Relaxed point defects in LiCu4BeMg9Al5Te20 (I-4)

Each is one defect in a periodic cell, named by the atoms that it adds and removes. Nearby atoms may have rearranged, and its site needn't be the most stable one. Unless it was free, the lattice is the bulk crystal's, which may come from another functional.

One interstitial Mg atom (Al10Be2Cu8Li2Mg19Te40, charge +1, atomic moments summing to 0.4 μB), loosely relaxed in r2SCAN+rVV10:
81
Lattice="0 0 12.3159 13.8909 0 0 0 13.8909 0" pbc="T T T"
Mg 12.564 4.178 0.031
Cu 10.991 8.409 0.043
Mg 4.231 1.181 0.102
Cu 8.46 2.784 0.06
Be 7.013 6.946 0.074
Mg 1.264 9.883 0.116
Te 4.902 6.39 1.309
Te 9.003 7.544 1.423
Te 6.449 2.003 1.486
Te 0.918 4.782 1.531
Te 3.57 10.438 1.478
Te 7.472 11.884 1.458
Te 1.991 0.733 1.611
Te 10.403 3.461 1.583
Te 12.958 9.132 1.575
Te 11.875 13.136 1.608
Mg 5.567 4.196 2.945
Al 4.187 8.361 2.936
Al 9.693 5.527 3.013
Mg 13.852 6.94 3.011
Mg 8.323 9.736 2.992
Al 6.968 13.88 3.083
Mg 11.161 1.367 3.228
Al 1.434 2.76 3.155
Al 12.444 11.15 3.191
Mg 2.748 12.483 3.205
Te 2.095 7.908 4.471
Te 6.16 8.948 4.532
Te 3.473 3.418 4.647
Te 7.689 4.91 4.572
Te 11.746 6.058 4.595
Te 4.934 13.342 4.649
Te 8.975 0.5 4.689
Te 10.411 10.485 4.678
Te 13.373 2.037 4.812
Te 0.533 11.858 4.808
Mg 2.684 5.709 5.969
Cu 4.077 1.391 6.125
Cu 12.37 4.03 6.062
Li 6.926 6.953 6.127
Cu 1.412 9.812 6.095
Mg 5.639 11.135 6.131
Be 13.881 13.88 6.148
Mg 8.261 2.717 6.156
Mg 11.077 8.247 6.157
Cu 9.797 12.466 6.209
Te 2.032 0.546 7.456
Te 11.851 13.349 7.496
Te 6.057 2.003 7.649
Te 13.348 8.97 7.582
Te 3.387 10.466 7.608
Te 10.469 3.479 7.682
Te 0.524 4.943 7.701
Te 4.754 6.346 7.684
Te 7.841 11.675 7.72
Te 8.926 7.646 7.778
Al 11.109 1.403 9.137
Mg 12.471 11.147 9.09
Al 2.755 12.495 9.11
Mg 1.347 2.571 9.181
Mg 6.97 13.837 9.205
Al 5.849 4.154 9.269
Mg 2.761 5.513 9.314
Al 13.753 7.036 9.257
Mg 4.248 8.534 9.349
Al 8.373 9.674 9.326
Mg 9.682 5.542 9.408
Te 9.097 0.878 10.741
Te 13.083 2 10.745
Te 0.738 11.896 10.658
Te 4.784 12.985 10.71
Te 3.579 3.408 10.796
Te 10.416 10.363 10.795
Te 11.853 6.439 10.909
Te 1.951 7.61 10.867
Te 6.435 8.965 10.997
Te 7.66 4.909 11.187
Cu 2.869 5.508 12.234
Cu 5.548 11.041 12.252
Mg 9.708 12.575 12.313
Li 13.88 13.87 12.313

One interstitial Be atom (Al10Be3Cu8Li2Mg18Te40, charge +1, atomic moments summing to 0.4 μB), loosely relaxed in r2SCAN+rVV10:
81
Lattice="0 0 12.3159 13.8909 0 0 0 13.8909 0" pbc="T T T"
Cu 2.897 5.49 0.038
Cu 11.04 8.363 0.013
Mg 1.32 9.745 0.064
Mg 4.263 1.135 0.167
Te 4.92 6.402 1.332
Te 8.969 7.522 1.322
Te 6.49 2 1.487
Te 10.372 3.474 1.518
Te 0.913 4.781 1.545
Te 3.558 10.423 1.503
Te 7.461 11.881 1.468
Te 1.987 0.732 1.609
Te 12.992 9.097 1.567
Te 11.886 13.13 1.577
Mg 5.551 4.18 2.939
Al 9.636 5.538 2.946
Al 4.199 8.366 2.985
Mg 8.326 9.705 2.967
Mg -0.001 6.934 3.069
Al 6.971 13.877 3.104
Mg 11.128 1.366 3.183
Al 1.425 2.754 3.171
Al 12.476 11.147 3.17
Mg 2.752 12.502 3.224
Te 11.664 6.091 4.511
Te 3.481 3.411 4.648
Te 7.655 4.942 4.562
Te 2.161 7.857 4.57
Te 6.184 8.939 4.579
Te 10.42 10.484 4.645
Te 8.976 0.496 4.707
Te 4.938 13.388 4.698
Te 13.332 2.027 4.779
Te 0.547 11.878 4.813
Cu 12.298 4.075 5.977
Mg 8.244 2.74 6.121
Mg 2.672 5.613 6.116
Mg 11.081 8.256 6.144
Cu 1.391 9.809 6.102
Be 0 0.024 6.167
Cu 4.046 1.418 6.198
Li 6.862 6.92 6.204
Mg 5.639 11.146 6.157
Cu 9.826 12.455 6.206
Te 0.342 4.952 7.437
Te 2.002 0.629 7.544
Te 11.873 13.351 7.508
Te 10.428 3.461 7.647
Te 13.331 8.983 7.583
Te 3.378 10.467 7.622
Te 6.042 2.125 7.714
Te 7.852 11.707 7.729
Te 8.907 7.662 7.769
Te 4.723 6.126 7.98
Al 11.191 1.443 9.128
Mg 1.449 2.987 9.056
Al 13.808 6.914 9.112
Mg 12.486 11.142 9.113
Al 2.732 12.522 9.125
Mg 7.002 13.881 9.232
Al 8.375 9.687 9.328
Al 5.684 4.064 9.426
Mg 9.739 5.55 9.351
Mg 4.211 8.523 9.385
Be 2.885 5.452 9.551
Te 13.226 2.067 10.647
Te 9.16 0.898 10.726
Te 0.757 11.842 10.702
Te 4.797 12.995 10.697
Te 11.902 6.422 10.845
Te 1.991 7.418 10.752
Te 10.418 10.348 10.809
Te 3.593 3.419 10.906
Te 7.582 4.917 11.014
Te 6.409 8.998 10.981
Li 13.882 0.022 12.261
Cu 8.421 2.825 12.282
Mg 12.576 4.169 12.302
Be 6.95 6.963 12.314
Cu 5.523 11.065 12.271
Mg 9.701 12.57 12.307

One interstitial Al atom (Al11Be2Cu8Li2Mg18Te40, charge +3), loosely relaxed in r2SCAN+rVV10:
81
Lattice="0 0 12.3159 13.8909 0 0 0 13.8909 0" pbc="T T T"
Mg 12.563 4.169 0.035
Be 6.944 6.952 0.027
Cu 10.962 8.409 0.044
Mg 9.713 12.587 0.003
Mg 4.28 1 0.246
Mg 1.209 9.989 0.253
Te 4.854 6.383 1.258
Te 8.963 7.486 1.374
Te 6.475 2.026 1.464
Te 10.362 3.464 1.529
Te 0.944 4.789 1.496
Te 3.573 10.466 1.503
Te 7.469 11.912 1.461
Te 1.963 0.708 1.609
Te 12.918 9.101 1.605
Te 11.883 13.125 1.615
Mg 5.581 4.214 2.912
Al 4.168 8.356 2.927
Mg 8.314 9.718 2.941
Al 9.698 5.516 2.995
Mg 13.888 6.929 3.023
Al 7.003 0.019 3.091
Al 1.465 2.767 3.13
Mg 11.171 1.379 3.206
Al 12.412 11.137 3.208
Mg 2.765 12.505 3.262
Te 2.131 7.865 4.537
Te 6.153 8.929 4.504
Te 3.519 3.398 4.627
Te 7.682 4.936 4.558
Te 11.756 6.064 4.578
Te 8.998 0.525 4.703
Te 10.363 10.482 4.672
Te 4.978 13.391 4.68
Te 13.413 2.047 4.793
Te 0.526 11.843 4.8
Cu 12.333 4.001 5.976
Mg 2.741 5.635 5.978
Mg 8.365 2.783 6.129
Li 6.929 6.971 6.1
Mg 11.013 8.238 6.131
Cu 1.395 9.804 6.099
Mg 5.67 11.132 6.097
Be 0.011 13.873 6.128
Cu 4.133 1.427 6.168
Cu 9.806 12.472 6.202
Te 2.079 0.503 7.427
Te 13.305 8.963 7.532
Te 11.87 13.362 7.471
Te 3.41 10.424 7.568
Te 6.118 2.161 7.67
Te 10.55 3.503 7.704
Te 7.843 11.709 7.709
Te 0.647 4.947 7.835
Te 8.87 7.67 7.787
Te 4.758 6.177 7.99
Al 11.145 1.391 9.135
Mg 12.44 11.143 9.057
Al 2.763 12.446 9.087
Mg 1.31 2.454 9.162
Mg 7.003 13.879 9.196
Al 13.683 7.103 9.265
Al 8.376 9.721 9.332
Al 5.731 4.057 9.375
Mg 9.708 5.574 9.363
Mg 4.264 8.639 9.448
Al 2.677 5.513 9.484
Te 0.745 11.823 10.611
Te 9.12 0.891 10.723
Te 4.798 12.998 10.656
Te 13.095 1.971 10.781
Te 3.543 3.371 10.799
Te 1.93 7.667 10.842
Te 10.423 10.37 10.803
Te 11.837 6.435 10.928
Te 7.55 4.914 11.024
Te 6.456 9.014 11.031
Cu 2.825 5.533 12.104
Cu 8.425 2.832 12.276
Cu 5.534 11.098 12.262
Li 13.879 13.79 12.282

Te in place of one Li atom (Al10Be2Cu8LiMg18Te41, charge -1), loosely relaxed in r2SCAN+rVV10:
80
Lattice="0 0 12.3159 13.8909 0 0 0 13.8909 0" pbc="T T T"
Mg 4.154 1.327 0.011
Cu 11.103 8.384 0.047
Mg 12.807 4.091 0.136
Cu 2.883 5.528 0.053
Mg 9.81 12.571 0.067
Te 4.955 6.402 1.326
Te 9.035 7.469 1.327
Te 6.436 1.973 1.45
Te 7.489 11.858 1.433
Te 10.427 3.417 1.475
Te 3.54 10.382 1.508
Te 13.036 9.096 1.63
Te 12.048 13.105 1.565
Te 2.132 0.73 1.791
Te 1.021 4.887 1.762
Mg 5.491 4.155 2.897
Al 9.729 5.47 2.936
Mg 8.329 9.661 2.914
Al 4.222 8.344 2.988
Al 6.917 13.835 3.056
Mg 11.19 1.296 3.153
Mg 0.022 7.002 3.205
Al 12.444 11.14 3.185
Al 1.47 2.77 3.279
Mg 2.752 12.385 3.286
Te 7.641 4.966 4.429
Te 8.943 0.46 4.629
Te 11.712 6.026 4.595
Te 2.228 7.874 4.642
Te 6.221 8.953 4.559
Te 10.387 10.398 4.626
Te 4.934 13.343 4.731
Te 13.331 2.027 4.842
Te 3.53 3.4 4.75
Te 0.52 11.831 4.863
Mg 8.006 2.707 5.931
Cu 9.729 12.38 6.12
Cu 12.457 4.084 6.177
Mg 2.823 5.659 6.192
Li 7.054 6.944 6.166
Mg 11.135 8.232 6.178
Cu 1.429 9.808 6.191
Mg 5.617 11.099 6.184
Be 13.866 13.884 6.18
Cu 4.031 1.367 6.273
Te 10.215 3.428 7.371
Te 11.797 13.193 7.432
Te 1.961 0.541 7.594
Te 0.601 4.92 7.615
Te 13.373 8.915 7.646
Te 3.412 10.415 7.715
Te 7.829 11.657 7.747
Te 6.028 2.108 7.772
Te 5.024 6.195 7.768
Te 9.045 7.612 7.853
Al 10.7 1.239 8.807
Al 0.032 6.901 9.25
Mg 12.544 11.09 9.169
Al 2.638 12.421 9.21
Mg 1.34 2.68 9.343
Al 5.613 4.194 9.346
Mg 6.836 13.78 9.259
Mg 9.882 5.404 9.387
Mg 4.218 8.309 9.369
Al 8.404 9.645 9.359
Te 12.432 2.735 9.879
Te 8.991 0.786 10.736
Te 3.562 3.58 10.818
Te 10.431 10.349 10.839
Te 0.68 11.912 10.811
Te 4.688 12.968 10.783
Te 2.039 7.46 10.856
Te 7.596 4.887 10.967
Te 11.984 6.415 10.957
Te 6.419 8.955 10.979
Te 0.195 1.657 11.827
Cu 8.407 2.815 12.283
Be 7.012 6.918 12.305
Mg 1.298 9.705 12.292
Cu 5.523 11.011 12.284

Te in place of one Li atom (Al10Be2Cu8LiMg18Te41, charge -3), loosely relaxed in r2SCAN+rVV10:
80
Lattice="0 0 12.3159 13.8909 0 0 0 13.8909 0" pbc="T T T"
Cu 8.292 2.776 0.044
Cu 2.907 5.458 0.017
Mg 1.354 9.682 -0.001
Mg 13.021 3.668 0.105
Cu 11.132 8.507 0.128
Mg 9.822 12.646 0.06
Te 6.185 1.876 1.305
Te 4.966 6.394 1.283
Te 9.044 7.5 1.329
Te 10.433 3.392 1.449
Te 7.492 11.84 1.382
Te 12.095 13.176 1.529
Te 3.568 10.397 1.589
Te 13.091 9.151 1.689
Te 1.071 4.742 1.762
Te 2.191 0.502 2.227
Mg 5.431 4.08 2.791
Al 9.72 5.442 2.886
Mg 8.351 9.691 2.918
Al 4.254 8.304 2.981
Al 6.872 13.843 2.965
Mg 0.044 6.922 3.121
Mg 11.2 1.328 3.165
Al 12.479 11.219 3.184
Al 1.515 2.658 3.377
Mg 2.876 12.239 3.628
Te 7.575 4.945 4.309
Te 8.931 0.415 4.523
Te 11.693 6.06 4.531
Te 2.229 7.828 4.615
Te 6.26 8.918 4.565
Te 10.407 10.457 4.63
Te 3.565 3.43 4.8
Te 13.31 2.052 4.895
Te 5.096 13.311 4.865
Te 0.464 11.812 4.967
Mg 7.869 2.628 5.756
Cu 12.324 4.103 6.135
Be 13.857 0.017 6.223
Li 7.174 6.896 6.151
Mg 11.142 8.25 6.16
Cu 1.453 9.755 6.189
Mg 5.704 11.032 6.247
Cu 9.755 12.434 6.154
Cu 4.062 1.372 6.283
Mg 2.815 5.658 6.259
Te 10.027 3.411 7.136
Te 11.781 13.313 7.51
Te 1.963 0.584 7.57
Te 0.48 5.016 7.575
Te 5.088 6.245 7.719
Te 13.367 8.929 7.651
Te 3.421 10.432 7.7
Te 6.053 2.124 7.781
Te 7.874 11.658 7.804
Te 9.139 7.549 7.921
Al 10.675 1.457 8.8
Mg 12.518 11.121 9.131
Mg 1.094 2.813 9.248
Al 2.616 12.458 9.203
Al 5.702 4.255 9.34
Al 13.878 6.956 9.337
Mg 4.237 8.317 9.346
Mg 6.793 13.796 9.298
Mg 10.129 5.243 9.425
Al 8.457 9.618 9.375
Te 12.007 3.233 9.963
Te 3.587 3.644 10.65
Te 8.961 0.819 10.719
Te 0.673 11.81 10.779
Te 4.621 13.008 10.811
Te 2.09 7.457 10.857
Te 10.448 10.398 10.861
Te 7.699 4.902 10.956
Te 6.431 8.962 10.964
Te 12.078 6.529 11.152
Te 0.714 1.52 11.541
Mg 3.454 1.311 12.216
Be 7.047 6.912 12.273
Cu 5.487 11.019 12.263

Te in place of one Li atom (Al10Be2Cu8LiMg18Te41, charge -2, atomic moments summing to 0.5 μB), loosely relaxed in r2SCAN+rVV10:
80
Lattice="0 0 12.3159 13.8909 0 0 0 13.8909 0" pbc="T T T"
Cu 8.312 2.787 0.013
Cu 2.892 5.517 0.043
Mg 12.888 3.933 0.15
Cu 11.133 8.451 0.098
Mg 9.816 12.613 0.059
Te 6.251 1.907 1.342
Te 4.972 6.395 1.301
Te 9.045 7.484 1.322
Te 7.488 11.848 1.399
Te 10.408 3.399 1.461
Te 3.565 10.38 1.539
Te 12.071 13.151 1.541
Te 13.076 9.131 1.668
Te 1.054 4.828 1.778
Te 2.152 0.593 2.045
Mg 5.456 4.104 2.83
Al 9.714 5.455 2.91
Mg 8.344 9.678 2.91
Al 4.251 8.317 2.984
Al 6.87 13.84 2.992
Mg 11.184 1.311 3.158
Mg 0.039 6.972 3.183
Al 12.455 11.19 3.183
Al 1.482 2.717 3.336
Mg 2.826 12.274 3.47
Te 7.594 4.953 4.36
Te 8.917 0.435 4.556
Te 11.694 6.047 4.558
Te 2.242 7.859 4.636
Te 6.253 8.927 4.564
Te 10.393 10.43 4.63
Te 3.545 3.41 4.775
Te 5.011 13.323 4.808
Te 13.309 2.04 4.869
Te 0.486 11.828 4.916
Mg 7.908 2.657 5.825
Cu 12.38 4.096 6.148
Cu 9.736 12.416 6.134
Be 13.853 0.01 6.206
Mg 2.826 5.657 6.225
Li 7.159 6.92 6.175
Mg 11.127 8.237 6.179
Cu 1.436 9.79 6.19
Mg 5.675 11.061 6.213
Cu 4.028 1.368 6.286
Te 10.1 3.391 7.213
Te 11.782 13.26 7.475
Te 1.944 0.573 7.595
Te 0.534 4.971 7.586
Te 13.37 8.92 7.649
Te 5.073 6.218 7.732
Te 3.42 10.428 7.699
Te 6.032 2.105 7.778
Te 7.862 11.638 7.781
Te 9.134 7.519 7.936
Al 10.693 1.362 8.809
Mg 12.53 11.106 9.148
Al 2.624 12.435 9.199
Mg 1.206 2.766 9.305
Al 5.682 4.227 9.336
Al 0.02 6.927 9.293
Mg 4.24 8.313 9.342
Mg 6.816 13.775 9.28
Mg 10.122 5.204 9.436
Al 8.453 9.602 9.363
Te 12.205 3.036 9.934
Te 8.971 0.805 10.723
Te 3.567 3.653 10.71
Te 2.075 7.476 10.849
Te 0.672 11.875 10.792
Te 4.638 13.002 10.795
Te 7.68 4.893 10.947
Te 10.448 10.371 10.856
Te 6.431 8.957 10.961
Te 12.061 6.473 11.084
Te 0.493 1.619 11.723
Mg 3.722 1.349 12.24
Be 7.041 6.913 12.275
Mg 1.324 9.706 12.298
Cu 5.509 11.02 12.257

Te in place of one Cu atom (Al10Be2Cu7Li2Mg18Te41, charge +3), relaxed in r2SCAN+rVV10:
80
Lattice="0 0 12.3159 13.8909 0 0 0 13.8909 0" pbc="T T T"
Li 13.837 0.016 0.003
Cu 2.846 5.49 0.049
Cu 11.068 8.342 0.042
Mg 4.105 1.507 0.137
Be 6.992 6.804 0.107
Te 4.909 6.348 1.345
Te 9.014 7.451 1.338
Te 6.455 2.011 1.447
Te 10.376 3.466 1.492
Te 1.951 0.752 1.61
Te 0.895 4.777 1.581
Te 12.982 9.105 1.613
Te 11.861 13.146 1.646
Te 3.263 10.305 1.684
Te 7.775 11.936 1.686
Mg 5.573 4.164 2.993
Al 9.72 5.485 2.995
Mg 13.887 6.917 3.084
Al 4.224 8.208 3.071
Mg 8.434 9.513 3.07
Al 6.922 0.133 3.183
Mg 11.134 1.421 3.212
Al 1.384 2.763 3.193
Al 12.461 11.14 3.192
Mg 2.693 12.638 3.307
Te 7.703 4.94 4.548
Te 3.459 3.414 4.633
Te 11.731 6.038 4.579
Te 2.147 7.849 4.608
Te 6.193 8.972 4.556
Te 8.972 0.527 4.731
Te 10.433 10.489 4.706
Te 4.934 13.38 4.721
Te 13.322 2.04 4.819
Te 0.528 11.841 4.837
Be 13.85 0.006 6.134
Cu 12.462 4.089 6.12
Li 6.967 6.946 6.143
Cu 4.053 1.458 6.174
Mg 8.259 2.792 6.17
Mg 2.751 5.607 6.16
Mg 11.181 8.236 6.152
Cu 1.419 9.807 6.156
Mg 5.633 11.136 6.164
Cu 9.806 12.477 6.218
Te 1.998 0.578 7.45
Te 11.848 13.345 7.506
Te 10.484 3.481 7.644
Te 0.509 4.94 7.6
Te 13.387 8.951 7.639
Te 6.019 2.191 7.7
Te 4.956 6.179 7.723
Te 8.987 7.664 7.742
Te 3.42 10.437 7.667
Te 7.837 11.711 7.733
Al 2.617 12.481 9.041
Mg 7.074 0.076 9.118
Al 11.173 1.45 9.113
Mg 1.353 2.766 9.087
Mg 12.502 11.139 9.083
Al 13.879 6.919 9.223
Al 5.518 4.199 9.327
Mg 4.058 8.261 9.256
Al 8.499 9.699 9.251
Mg 9.741 5.537 9.361
Te 4.67 13.389 10.533
Te 9.127 0.937 10.713
Te 13.147 2.014 10.704
Te 0.732 11.909 10.716
Te 3.441 3.569 10.771
Te 6.469 8.696 10.802
Te 10.45 10.329 10.83
Te 11.894 6.418 10.854
Te 1.999 7.42 10.857
Te 7.508 4.889 10.957
Mg 1.145 9.644 12.179
Mg 9.848 12.637 12.182
Cu 8.41 2.865 12.284
Mg 12.596 4.183 12.31
Te 5.521 11.105 12.29

Te in place of one Cu atom (Al10Be2Cu7Li2Mg18Te41, charge +1), loosely relaxed in r2SCAN+rVV10:
80
Lattice="0 0 12.3159 13.8909 0 0 0 13.8909 0" pbc="T T T"
Mg 12.586 4.194 0.009
Cu 2.858 5.497 0.049
Cu 11.007 8.359 0.04
Mg 4.205 1.44 0.147
Be 7.017 6.801 0.101
Mg 9.696 12.576 0.081
Te 4.916 6.373 1.352
Te 8.984 7.504 1.385
Te 6.493 2.013 1.515
Te 10.368 3.485 1.507
Te 7.484 11.929 1.541
Te 2.01 0.752 1.62
Te 0.903 4.778 1.581
Te 12.941 9.101 1.601
Te 11.909 13.155 1.608
Te 3.191 10.323 1.77
Mg 5.6 4.184 2.995
Al 9.716 5.527 3
Mg 8.384 9.759 2.966
Al 7.056 0.013 3.141
Mg 0.016 6.946 3.068
Al 4.238 8.258 3.077
Mg 11.14 1.4 3.19
Al 1.411 2.763 3.189
Al 12.476 11.158 3.178
Mg 2.783 12.656 3.346
Te 3.48 3.417 4.64
Te 7.718 4.962 4.581
Te 11.76 6.031 4.57
Te 2.164 7.813 4.624
Te 6.239 8.956 4.557
Te 10.451 10.495 4.686
Te 5.021 13.415 4.746
Te 9.018 0.567 4.768
Te 13.323 2.052 4.796
Te 0.549 11.866 4.821
Be 13.854 0.023 6.121
Cu 12.456 4.082 6.133
Mg 11.211 8.251 6.116
Cu 1.414 9.808 6.119
Mg 5.654 11.131 6.137
Cu 4.093 1.461 6.194
Mg 8.279 2.803 6.186
Mg 2.742 5.588 6.18
Li 6.937 6.949 6.207
Cu 9.826 12.474 6.214
Te 1.983 0.612 7.424
Te 11.873 13.347 7.517
Te 0.5 4.93 7.632
Te 13.394 8.962 7.646
Te 3.414 10.457 7.613
Te 6.051 2.211 7.735
Te 10.496 3.476 7.69
Te 9.044 7.673 7.716
Te 7.853 11.705 7.733
Te 4.886 6.211 7.77
Al 2.622 12.512 8.998
Mg 1.387 2.769 9.122
Mg 12.501 11.146 9.116
Mg 7.088 0.059 9.152
Al 11.176 1.423 9.152
Al 13.871 6.929 9.241
Al 5.526 4.23 9.345
Al 8.531 9.693 9.261
Mg 9.725 5.553 9.375
Mg 4.082 8.387 9.352
Te 4.654 13.354 10.488
Te 13.165 2.024 10.727
Te 6.568 8.581 10.706
Te 0.757 11.894 10.703
Te 9.161 0.867 10.758
Te 3.48 3.54 10.819
Te 11.879 6.432 10.872
Te 1.983 7.421 10.867
Te 10.449 10.376 10.852
Te 7.53 4.846 10.986
Te 4.788 10.715 11.669
Mg 1.179 9.652 12.245
Li 0.011 0.008 12.311
Cu 8.414 2.808 12.289

Te in place of one Mg atom (Al10Be2Cu8Li2Mg17Te41, charge +1, atomic moments summing to 0.6 μB), loosely relaxed in r2SCAN+rVV10:
80
Lattice="0 0 12.3159 13.8909 0 0 0 13.8909 0" pbc="T T T"
Li 13.886 0 0.013
Mg 12.57 4.191 0.003
Cu 2.822 5.495 0.001
Mg 1.28 9.698 0.002
Mg 9.677 12.589 0.023
Cu 11.054 8.354 0.054
Te 4.888 6.344 1.296
Te 8.984 7.481 1.329
Te 6.429 2.025 1.418
Te 10.357 3.473 1.514
Te 3.525 10.398 1.497
Te 7.433 11.876 1.496
Te 2.018 0.738 1.625
Te 0.887 4.77 1.577
Te 12.985 9.115 1.607
Te 11.857 13.149 1.616
Mg 5.555 4.178 2.938
Al 4.076 8.277 2.9
Mg 8.344 9.676 2.933
Al 6.963 0.051 3.043
Al 9.689 5.525 2.979
Mg 13.853 6.919 3.075
Mg 11.118 1.392 3.22
Al 1.401 2.746 3.178
Al 12.426 11.146 3.185
Mg 2.657 12.435 3.178
Te 6.199 8.627 4.399
Te 7.686 4.911 4.542
Te 3.465 3.43 4.641
Te 11.702 6.048 4.591
Te 2.121 7.818 4.579
Te 4.825 13.568 4.603
Te 8.929 0.508 4.722
Te 10.378 10.482 4.677
Te 13.331 2.042 4.816
Te 0.502 11.855 4.827
Te 6.197 11.256 5.756
Cu 12.459 4.092 6.128
Cu 1.423 9.812 6.134
Be 0.012 0.024 6.154
Cu 4.051 1.514 6.248
Mg 8.267 2.766 6.17
Mg 2.747 5.632 6.17
Mg 11.163 8.269 6.155
Cu 9.87 12.485 6.222
Li 6.97 6.834 6.269
Te 2.026 0.557 7.509
Te 11.899 13.368 7.525
Te 0.509 4.94 7.624
Te 13.39 8.972 7.644
Te 3.411 10.425 7.603
Te 6.048 2.209 7.744
Te 10.479 3.481 7.666
Te 4.894 6.208 7.796
Te 8.981 7.731 7.772
Te 8.084 11.855 7.988
Mg 1.372 2.762 9.116
Mg 12.496 11.149 9.135
Al 2.741 12.457 9.117
Al 11.149 1.44 9.15
Al 0.009 6.942 9.243
Mg 6.891 0.108 9.328
Al 5.504 4.218 9.362
Mg 9.707 5.565 9.36
Mg 4.179 8.373 9.358
Al 8.396 9.65 9.426
Te 13.142 2.018 10.724
Te 0.756 11.875 10.71
Te 4.756 12.971 10.739
Te 9.126 0.914 10.757
Te 3.457 3.51 10.812
Te 11.887 6.432 10.85
Te 2.009 7.472 10.853
Te 10.443 10.358 10.869
Te 7.498 4.923 10.962
Te 6.382 8.977 10.989
Mg 4.171 1.292 12.311
Cu 8.39 2.888 12.274
Be 6.945 6.936 12.314
Cu 5.514 11.031 12.288

Li in place of one Te atom (Al10Be2Cu8Li3Mg18Te39, charge +3), relaxed in r2SCAN+rVV10:
80
Lattice="0 0 12.3159 13.8909 0 0 0 13.8909 0" pbc="T T T"
Cu 8.313 2.822 0.01
Be 7.026 6.944 0.001
Cu 11.054 8.41 0.034
Mg 1.322 9.688 0.023
Cu 5.584 10.992 0.002
Mg 12.536 4.241 0.052
Cu 2.921 5.594 0.066
Mg 9.631 12.568 0.142
Li 0.387 0.1 0.211
Te 4.994 6.381 1.337
Te 9.021 7.524 1.358
Te 10.324 3.504 1.498
Te 3.559 10.416 1.486
Te 6.445 2.016 1.633
Te 0.935 4.778 1.584
Te 13.007 9.148 1.571
Te 7.447 11.853 1.556
Te 11.989 13.207 1.554
Al 4.26 8.335 2.923
Mg 5.565 4.256 3.025
Al 9.691 5.549 2.995
Mg 8.351 9.666 3.024
Mg 0.001 7.011 3.068
Mg 11.033 1.41 3.151
Al 12.467 11.149 3.155
Al 6.942 13.834 3.176
Al 1.168 3.339 3.705
Mg 3.037 11.488 3.964
Te 2.22 7.855 4.538
Te 7.713 4.98 4.604
Te 11.756 6.059 4.559
Te 6.156 9.032 4.582
Te 10.448 10.517 4.664
Te 4.88 13.403 4.742
Te 8.961 0.518 4.756
Te 13.246 1.936 4.839
Te 3.486 3.423 4.763
Te 0.479 11.942 4.823
Cu 1.544 9.892 6.008
Cu 12.57 4.109 6.065
Mg 11.199 8.279 6.135
Mg 8.279 2.795 6.189
Li 7.048 7.049 6.173
Cu 9.9 12.492 6.221
Cu 4.122 1.436 6.304
Mg 2.84 5.731 6.252
Mg 5.738 11.218 6.25
Be 0.032 13.889 6.289
Te 13.518 8.892 7.527
Te 2.051 0.587 7.552
Te 10.549 3.547 7.636
Te 0.58 4.926 7.631
Te 11.895 13.35 7.629
Te 3.45 10.458 7.66
Te 6.088 2.188 7.807
Te 5.037 6.275 7.776
Te 9.067 7.742 7.799
Te 7.961 11.722 7.754
Mg 12.596 10.962 9.02
Al 11.14 1.538 9.134
Mg 1.413 2.771 9.145
Al 2.771 12.505 9.136
Al 0.045 6.933 9.242
Mg 7.03 13.849 9.204
Al 5.554 4.274 9.341
Mg 9.738 5.588 9.387
Mg 4.253 8.37 9.389
Al 8.45 9.716 9.374
Te 0.766 11.911 10.749
Te 4.839 12.922 10.733
Te 9.163 0.884 10.781
Te 13.173 2.027 10.79
Te 3.476 3.599 10.839
Te 10.512 10.447 10.848
Te 11.927 6.466 10.864
Te 2.051 7.482 10.853
Li 12.09 13.242 10.878
Te 7.535 4.895 10.987
Te 6.473 8.984 10.986
Mg 4.863 1.497 11.843

Li in place of one Te atom (Al10Be2Cu8Li3Mg18Te39, charge -1), relaxed in r2SCAN+rVV10:
80
Lattice="0 0 12.3159 13.8909 0 0 0 13.8909 0" pbc="T T T"
Be 6.898 7.047 0.023
Mg 1.28 9.694 0.034
Cu 2.713 5.494 0.104
Mg 9.757 12.516 0.052
Mg 11.763 3.812 0.82
Te 4.843 6.404 1.344
Te 8.859 7.759 1.309
Te 6.403 2.056 1.515
Te 0.688 4.649 1.535
Te 3.527 10.425 1.524
Te 7.449 11.928 1.469
Te 2.053 0.745 1.64
Te 12.981 9.003 1.586
Te 11.978 12.982 1.587
Li 9.013 3.086 2.299
Al 10.159 5.635 2.403
Mg 11.398 1.537 2.797
Mg 5.602 4.307 3.031
Al 4.189 8.368 3.007
Mg 8.306 9.805 3.042
Al 7.01 0.013 3.12
Mg 0.043 6.846 3.089
Al 1.421 2.772 3.199
Al 12.529 11.038 3.192
Mg 2.781 12.504 3.242
Te 8.006 4.887 4.244
Te 9.125 0.591 4.546
Te 11.778 6.054 4.594
Te 2.168 7.826 4.604
Te 6.188 8.922 4.604
Te 3.502 3.438 4.665
Te 10.457 10.485 4.695
Te 4.983 13.395 4.726
Te 13.368 2.002 4.83
Te 0.582 11.821 4.855
Mg 8.327 2.802 6.043
Li 7.072 6.764 6.023
Cu 12.497 4.071 6.136
Cu 9.846 12.543 6.145
Be 0.032 0.002 6.174
Cu 4.1 1.456 6.229
Mg 2.741 5.622 6.205
Mg 11.165 8.226 6.155
Cu 1.396 9.754 6.19
Mg 5.632 11.123 6.177
Te 11.881 13.375 7.525
Te 2.04 0.595 7.56
Te 6.123 2.21 7.7
Te 10.476 3.486 7.664
Te 0.517 4.927 7.683
Te 4.982 6.206 7.722
Te 13.351 8.903 7.71
Te 3.403 10.437 7.674
Te 7.866 11.75 7.687
Te 8.966 7.678 7.758
Mg 12.525 11.155 9.11
Mg 6.964 0.013 9.198
Al 11.194 1.468 9.167
Mg 1.282 2.76 9.24
Al 2.754 12.491 9.158
Al 5.538 4.217 9.322
Mg 4.141 8.314 9.335
Al 8.361 9.704 9.297
Mg 9.797 5.594 9.394
Al 13.788 6.872 9.365
Te 9.143 0.817 10.744
Te 0.764 11.896 10.736
Te 4.807 13.028 10.734
Te 3.482 3.569 10.819
Te 10.425 10.358 10.761
Te 12.999 2.191 10.87
Te 1.983 7.459 10.875
Te 6.341 9.026 10.913
Te 7.509 4.995 10.965
Te 11.88 6.236 11.065
Cu 7.975 2.705 11.932
Li 0.006 0.083 12.288
Mg 4.167 1.337 12.294
Cu 10.99 8.335 12.272
Cu 5.502 11.054 12.288
